Relaxed crystal structures

CdMn4O5 (R-3m), relaxed in r2SCAN+U:
{"group": "R-3m", "cell": {"a": 3.19, "c": 38.716}, "sites": [["Cd", "3a", 0, 0, 0], ["Mn", "6c", 0, 0, 0.1991], ["Mn", "6c", 0, 0, 0.4028], ["O", "6c", 0, 0, 0.1019], ["O", "6c", 0, 0, 0.2959], ["O", "3b", 0, 0, 0.5]]}
